Relaxed surfaces of Ni7Pt (Fm-3m)

Miller indices refer to the conventional cell with roughly a = 7.2 Å. A slab's termination, or an adsorbate's site, needn't be the most stable one. Unless it was free, the lattice is the bulk crystal's, which may come from another functional.

A (111) slab (21 Ni and 3 Pt atoms, net moment 15.5 μB), relaxed in RPBE with the first 12 atoms held:
24
Lattice="5.1306 0 0 -2.5653 4.4433 0 0 0 24.6928" pbc="T T F"
Pt 0 2.962 5.828
Ni 1.281 0.739 5.933
Ni 3.85 0.739 5.933
Ni 2.565 2.965 5.933
Ni 0 0 7.979
Ni -1.275 2.226 7.957
Ni 1.275 2.226 7.957
Ni 0 4.435 7.957
Ni 0 1.481 10.049
Pt 2.565 1.481 10.049
Ni -1.283 3.703 10.049
Ni 1.283 3.703 10.049
Ni 1.282 0.74 12.145
Ni 3.849 0.74 12.145
Ni 0 2.962 12.138
Ni 2.565 2.963 12.145
Ni -1.28 2.223 14.224
Ni 1.28 2.223 14.224
Ni 0 4.44 14.224
Pt 0 0 14.25
Ni 0 1.515 16.307
Ni 2.565 1.481 16.261
Ni -1.253 3.686 16.307
Ni 1.253 3.686 16.307

A (111) slab with H added as an adsorbate (1 H, 63 Ni and 9 Pt atoms, net moment 46.9 μB), relaxed in RPBE with the first 36 atoms held:
73
Lattice="0 8.8865 0 -7.6959 4.4433 0 0 0 24.6928" pbc="T T F"
Pt -5.131 2.962 5.828
Pt 0 2.962 5.828
Pt -2.565 7.405 5.828
Ni -1.281 0.739 5.933
Ni -2.565 2.965 5.933
Ni -6.415 5.183 5.933
Ni -3.846 5.183 5.933
Ni -1.285 5.183 5.933
Ni -5.131 7.408 5.933
Ni 0 7.408 5.933
Ni -6.411 9.626 5.933
Ni -3.85 9.626 5.933
Ni 0 0 7.979
Ni -3.855 2.226 7.957
Ni -1.275 2.226 7.957
Ni -5.131 4.435 7.957
Ni -2.565 4.443 7.979
Ni 0 4.435 7.957
Ni -6.421 6.669 7.957
Ni -3.841 6.669 7.957
Ni -1.29 6.669 7.957
Ni -5.131 8.887 7.979
Ni -2.565 8.878 7.957
Ni -6.406 11.112 7.957
Pt -2.565 1.481 10.049
Ni 0 1.481 10.049
Ni -6.413 3.703 10.049
Ni -3.848 3.703 10.049
Ni -1.283 3.703 10.049
Pt -5.131 5.924 10.049
Ni -2.565 5.924 10.049
Pt 0 5.924 10.049
Ni -6.413 8.146 10.049
Ni -3.848 8.146 10.049
Ni -1.283 8.146 10.049
Ni -5.131 10.368 10.049
Ni -5.131 2.962 12.137
Ni -2.568 2.966 12.145
Ni 0 2.962 12.134
Ni -6.415 5.18 12.145
Ni -3.847 5.183 12.144
Ni -1.287 5.184 12.145
Ni -5.128 7.409 12.145
Ni -2.565 7.405 12.137
Ni 0 7.407 12.144
Ni -6.409 9.627 12.145
Ni -3.849 9.626 12.144
Ni -1.281 9.623 12.145
Ni -1.281 2.223 14.211
Ni -5.129 4.439 14.22
Ni 0 4.441 14.211
Ni -6.415 6.666 14.211
Ni -3.843 6.665 14.22
Ni -1.286 6.669 14.22
Ni -2.567 8.882 14.22
Ni -6.41 11.112 14.22
Ni -3.853 11.109 14.22
Pt 0 0.008 14.26
Pt -2.559 4.439 14.26
Pt -5.137 8.883 14.26
Ni -5.113 5.914 16.248
Ni 0 5.944 16.248
Ni -2.583 10.358 16.248
Ni 0 1.508 16.322
Ni -6.379 3.684 16.306
Ni -3.881 3.682 16.306
Ni -1.259 3.689 16.322
Ni -2.564 5.963 16.306
Ni -6.436 8.133 16.322
Ni -3.815 8.125 16.306
Ni -1.317 8.127 16.306
Ni -5.132 10.407 16.306
H 0 2.962 17.252

A (111) slab with H added as an adsorbate (1 H, 63 Ni and 9 Pt atoms, net moment 46.9 μB), relaxed in RPBE with the first 36 atoms held:
73
Lattice="0 8.8865 0 -7.6959 4.4433 0 0 0 24.6928" pbc="T T F"
Pt -5.131 2.962 5.828
Pt 0 2.962 5.828
Pt -2.565 7.405 5.828
Ni -1.281 0.739 5.933
Ni -2.565 2.965 5.933
Ni -6.415 5.183 5.933
Ni -3.846 5.183 5.933
Ni -1.285 5.183 5.933
Ni -5.131 7.408 5.933
Ni 0 7.408 5.933
Ni -6.411 9.626 5.933
Ni -3.85 9.626 5.933
Ni 0 0 7.979
Ni -3.855 2.226 7.957
Ni -1.275 2.226 7.957
Ni -5.131 4.435 7.957
Ni -2.565 4.443 7.979
Ni 0 4.435 7.957
Ni -6.421 6.669 7.957
Ni -3.841 6.669 7.957
Ni -1.29 6.669 7.957
Ni -5.131 8.887 7.979
Ni -2.565 8.878 7.957
Ni -6.406 11.112 7.957
Pt -2.565 1.481 10.049
Ni 0 1.481 10.049
Ni -6.413 3.703 10.049
Ni -3.848 3.703 10.049
Ni -1.283 3.703 10.049
Pt -5.131 5.924 10.049
Ni -2.565 5.924 10.049
Pt 0 5.924 10.049
Ni -6.413 8.146 10.049
Ni -3.848 8.146 10.049
Ni -1.283 8.146 10.049
Ni -5.131 10.368 10.049
Ni -1.282 0.74 12.145
Ni -5.133 2.963 12.137
Ni -2.563 2.965 12.145
Ni 0.001 2.963 12.137
Ni -6.417 5.185 12.142
Ni -3.848 5.184 12.146
Ni -1.284 5.184 12.144
Ni -5.132 7.406 12.144
Ni -2.566 7.404 12.137
Ni -0.003 7.408 12.142
Ni -6.413 9.627 12.146
Ni -3.85 9.624 12.145
Pt -0.001 0.001 14.247
Ni -3.851 2.223 14.204
Ni -1.284 2.222 14.225
Ni -5.131 4.439 14.222
Ni -0.002 4.439 14.221
Ni -6.417 6.668 14.223
Ni -3.845 6.669 14.221
Ni -1.287 6.666 14.223
Ni -2.567 8.888 14.225
Ni -6.409 11.111 14.222
Pt -2.57 4.442 14.253
Pt -5.132 8.891 14.253
Ni -2.568 1.482 16.296
Ni -0.002 1.515 16.303
Ni -6.399 3.695 16.302
Ni -3.873 3.685 16.33
Ni -1.232 3.696 16.303
Ni -5.128 5.921 16.254
Ni -2.562 5.958 16.305
Ni -6.44 8.126 16.305
Ni -3.817 8.105 16.303
Ni -1.313 8.13 16.303
Ni -7.691 10.367 16.254
Ni -5.127 10.398 16.33
H -3.861 2.229 17.226

A (111) slab with H added as an adsorbate (1 H, 63 Ni and 9 Pt atoms, net moment 46.7 μB), relaxed in RPBE with the first 36 atoms held:
73
Lattice="0 8.8865 0 -7.6959 4.4433 0 0 0 24.6928" pbc="T T F"
Pt -5.131 2.962 5.828
Pt 0 2.962 5.828
Pt -2.565 7.405 5.828
Ni -1.281 0.739 5.933
Ni -2.565 2.965 5.933
Ni -6.415 5.183 5.933
Ni -3.846 5.183 5.933
Ni -1.285 5.183 5.933
Ni -5.131 7.408 5.933
Ni 0 7.408 5.933
Ni -6.411 9.626 5.933
Ni -3.85 9.626 5.933
Ni 0 0 7.979
Ni -3.855 2.226 7.957
Ni -1.275 2.226 7.957
Ni -5.131 4.435 7.957
Ni -2.565 4.443 7.979
Ni 0 4.435 7.957
Ni -6.421 6.669 7.957
Ni -3.841 6.669 7.957
Ni -1.29 6.669 7.957
Ni -5.131 8.887 7.979
Ni -2.565 8.878 7.957
Ni -6.406 11.112 7.957
Pt -2.565 1.481 10.049
Ni 0 1.481 10.049
Ni -6.413 3.703 10.049
Ni -3.848 3.703 10.049
Ni -1.283 3.703 10.049
Pt -5.131 5.924 10.049
Ni -2.565 5.924 10.049
Pt 0 5.924 10.049
Ni -6.413 8.146 10.049
Ni -3.848 8.146 10.049
Ni -1.283 8.146 10.049
Ni -5.131 10.368 10.049
Ni -1.285 0.742 12.144
Ni -5.131 2.962 12.14
Ni -2.567 2.965 12.144
Ni 0 2.962 12.14
Ni -6.411 5.185 12.144
Ni -3.844 5.184 12.144
Ni -1.284 5.181 12.144
Ni -5.129 7.408 12.144
Ni -2.565 7.405 12.14
Ni 0 7.403 12.144
Ni -6.412 9.624 12.144
Ni -3.852 9.627 12.144
Pt 0 0 14.228
Ni -3.85 2.223 14.221
Ni -1.277 2.222 14.226
Ni -5.133 4.438 14.226
Ni 0 4.44 14.221
Ni -6.419 6.665 14.226
Ni -3.846 6.666 14.221
Ni -1.286 6.67 14.226
Ni -2.563 8.881 14.226
Ni -6.41 11.113 14.226
Pt -2.565 4.443 14.252
Pt -5.131 8.887 14.252
Ni -2.586 1.493 16.255
Ni 0 1.493 16.339
Ni -6.403 3.697 16.339
Ni -3.885 3.686 16.303
Ni -1.25 3.679 16.303
Ni -5.11 5.936 16.255
Ni 0 5.9 16.255
Ni -2.561 5.965 16.303
Ni -6.446 8.122 16.303
Ni -3.811 8.13 16.303
Ni -1.293 8.14 16.339
Ni -5.135 10.408 16.303
H 0 0 17.216

A (111) slab with O added as an adsorbate (63 Ni, 1 O and 9 Pt atoms, net moment 46.8 μB), relaxed in RPBE with the first 36 atoms held:
73
Lattice="0 8.8865 0 -7.6959 4.4433 0 0 0 24.6928" pbc="T T F"
Pt -5.131 2.962 5.828
Pt 0 2.962 5.828
Pt -2.565 7.405 5.828
Ni -1.281 0.739 5.933
Ni -2.565 2.965 5.933
Ni -6.415 5.183 5.933
Ni -3.846 5.183 5.933
Ni -1.285 5.183 5.933
Ni -5.131 7.408 5.933
Ni 0 7.408 5.933
Ni -6.411 9.626 5.933
Ni -3.85 9.626 5.933
Ni 0 0 7.979
Ni -3.855 2.226 7.957
Ni -1.275 2.226 7.957
Ni -5.131 4.435 7.957
Ni -2.565 4.443 7.979
Ni 0 4.435 7.957
Ni -6.421 6.669 7.957
Ni -3.841 6.669 7.957
Ni -1.29 6.669 7.957
Ni -5.131 8.887 7.979
Ni -2.565 8.878 7.957
Ni -6.406 11.112 7.957
Pt -2.565 1.481 10.049
Ni 0 1.481 10.049
Ni -6.413 3.703 10.049
Ni -3.848 3.703 10.049
Ni -1.283 3.703 10.049
Pt -5.131 5.924 10.049
Ni -2.565 5.924 10.049
Pt 0 5.924 10.049
Ni -6.413 8.146 10.049
Ni -3.848 8.146 10.049
Ni -1.283 8.146 10.049
Ni -5.131 10.368 10.049
Ni -1.283 0.741 12.14
Ni -5.131 2.962 12.138
Ni -2.564 2.968 12.148
Ni 0 2.962 12.13
Ni -6.419 5.182 12.148
Ni -3.843 5.182 12.148
Ni -1.282 5.184 12.14
Ni -5.131 7.405 12.14
Ni -2.565 7.405 12.13
Ni -0.001 7.411 12.148
Ni -6.409 9.624 12.148
Ni -3.852 9.624 12.148
Ni -3.851 2.223 14.217
Ni -1.275 2.223 14.21
Ni -5.131 4.44 14.217
Ni -0.002 4.436 14.21
Ni -6.418 6.67 14.21
Ni -3.843 6.67 14.21
Ni -1.29 6.667 14.21
Ni -2.563 8.879 14.21
Ni -6.41 11.11 14.217
Pt -7.687 4.438 14.269
Pt -2.575 4.438 14.269
Pt -5.131 8.897 14.269
Ni -2.508 1.448 16.232
Ni -0.057 5.891 16.232
Ni -5.131 5.991 16.232
Ni -1.247 3.675 16.303
Ni -7.69 5.969 16.303
Ni -2.571 5.969 16.303
Ni -6.455 8.129 16.303
Ni -3.806 8.129 16.303
Ni -1.318 8.118 16.303
Ni -6.426 3.71 16.386
Ni -3.836 3.71 16.386
Ni -5.131 10.353 16.386
O -5.131 2.962 17.47

A (111) slab (21 Ni and 3 Pt atoms, net moment 17.9 μB), relaxed in r2SCAN with the first 8 atoms held:
24
Lattice="5.0342 0 0 -2.5171 4.3598 0 0 0 24.4961" pbc="T T F"
Pt 0 0 11.22
Ni 2.517 0 11.22
Ni -1.259 2.18 11.22
Ni 1.259 2.18 11.22
Ni 0 1.453 13.276
Ni 2.517 1.453 13.276
Ni -1.259 3.633 13.276
Ni 1.259 3.633 13.276
Pt 2.517 1.453 7.077
Ni 0 1.454 7.161
Ni -1.258 3.633 7.161
Ni 1.258 3.633 7.161
Ni 1.265 0.73 9.161
Ni 3.769 0.73 9.161
Ni 0 2.907 9.175
Ni 2.517 2.899 9.161
Ni 1.261 0.728 15.314
Ni 3.773 0.728 15.314
Pt 0 2.907 15.341
Ni 2.517 2.903 15.314
Ni 0 0 17.329
Ni 2.517 0.033 17.365
Ni 1.287 2.163 17.365
Ni 3.747 2.163 17.365

A (331) slab (49 Ni and 7 Pt atoms, net moment 41.7 μB), relaxed in r2SCAN with the first 20 atoms held:
56
Lattice="5.0342 0 0 2.5171 10.9718 0 0 0 25.6532" pbc="T T F"
Ni 2.517 4.62 11.193
Pt 5.034 4.62 11.193
Ni 3.776 10.106 11.193
Ni 6.293 10.106 11.193
Ni 2.517 1.155 12.01
Ni 5.034 1.155 12.01
Ni 3.776 6.641 12.01
Ni 6.293 6.641 12.01
Ni 1.259 3.176 12.827
Ni 3.776 3.176 12.827
Pt 2.517 8.662 12.827
Ni 5.034 8.662 12.827
Ni 2.517 5.197 13.643
Ni 5.034 5.197 13.643
Ni 3.776 10.683 13.643
Ni 6.293 10.683 13.643
Pt 2.517 1.732 14.46
Ni 5.034 1.732 14.46
Ni 3.776 7.218 14.46
Ni 6.293 7.218 14.46
Ni 2.517 0.053 7.187
Ni 5.034 0.065 7.278
Pt 2.517 7.465 7.906
Ni 1.229 2.055 7.976
Ni 3.805 2.055 7.976
Ni 5.034 7.501 8.045
Ni 5.034 3.984 8.742
Ni 3.771 9.482 8.7
Ni 6.297 9.482 8.7
Ni 2.517 3.993 8.779
Pt 2.517 0.528 9.55
Ni 3.768 6.021 9.519
Ni 6.3 6.021 9.519
Ni 5.034 0.548 9.598
Ni 1.262 2.584 10.389
Ni 3.773 2.584 10.389
Ni 2.517 8.061 10.353
Ni 5.034 8.07 10.401
Ni 1.255 3.783 15.261
Ni 3.779 3.783 15.261
Ni 2.517 9.232 15.281
Ni 5.034 9.23 15.262
Ni 1.249 0.277 16.06
Ni 3.785 0.277 16.06
Ni 2.517 5.808 16.122
Pt 5.034 5.797 16.204
Ni 2.517 2.324 16.91
Ni 5.034 2.317 16.879
Ni 3.775 7.863 16.877
Ni 6.293 7.863 16.877
Ni 1.292 4.21 17.641
Ni 3.742 4.21 17.641
Ni 5.034 9.862 17.685
Pt 2.517 9.857 17.769
Ni 1.287 0.94 18.386
Ni 3.747 0.94 18.386

A (110) slab (35 Ni and 5 Pt atoms, net moment 29.5 μB), relaxed in r2SCAN:
40
Lattice="5.0342 0 0 0 7.1195 0 0 0 26.8055" pbc="T T F"
Ni 1.293 1.71 7.278
Ni 3.741 1.71 7.278
Pt 0 3.587 8.311
Ni 2.517 3.57 8.395
Ni 0 7.099 8.414
Ni 2.517 7.095 8.369
Ni 1.25 1.812 9.647
Ni 3.785 1.812 9.647
Ni 1.255 5.339 9.593
Ni 3.779 5.339 9.593
Pt 2.517 0.009 10.874
Ni 0 3.589 10.88
Ni 2.517 3.589 10.901
Ni 0 7.099 10.896
Ni 1.258 1.785 12.141
Ni 3.776 1.785 12.141
Ni 1.26 5.349 12.151
Ni 3.774 5.349 12.151
Ni 0 0.011 13.403
Ni 2.517 0.01 13.403
Pt 0 3.559 13.403
Ni 2.517 3.553 13.403
Ni 1.258 1.785 14.665
Ni 3.776 1.785 14.665
Ni 1.26 5.349 14.655
Ni 3.774 5.349 14.655
Pt 2.517 0.009 15.932
Ni 0 3.589 15.925
Ni 2.517 3.589 15.904
Ni 0 7.099 15.909
Ni 1.25 1.812 17.159
Ni 3.785 1.812 17.159
Ni 1.255 5.339 17.212
Ni 3.779 5.339 17.212
Ni 2.517 3.57 18.41
Ni 0 7.099 18.392
Ni 2.517 7.095 18.437
Pt 0 3.587 18.494
Ni 1.293 1.71 19.528
Ni 3.741 1.71 19.528

A (100) slab (21 Ni and 3 Pt atoms, net moment 17.3 μB), relaxed in r2SCAN with the first 8 atoms held:
24
Lattice="5.0342 0 0 0 5.0342 0 0 0 23.1193" pbc="T T F"
Ni 1.259 1.259 10.67
Ni 3.776 1.259 10.67
Ni 1.259 3.776 10.67
Ni 3.776 3.776 10.67
Pt 0 0 12.45
Ni 2.517 0 12.45
Ni 0 2.517 12.45
Ni 2.517 2.517 12.45
Ni 1.193 1.193 7.188
Ni 3.841 1.193 7.188
Ni 1.193 3.841 7.188
Ni 3.841 3.841 7.188
Pt 2.517 2.517 8.832
Ni 0 0 8.945
Ni 2.517 0 8.881
Ni 0 2.517 8.881
Ni 1.269 1.269 14.238
Ni 3.765 1.269 14.238
Ni 1.269 3.765 14.238
Ni 3.765 3.765 14.238
Ni 0 0 15.882
Ni 2.517 0 15.906
Ni 0 2.517 15.906
Pt 2.517 2.517 16.043
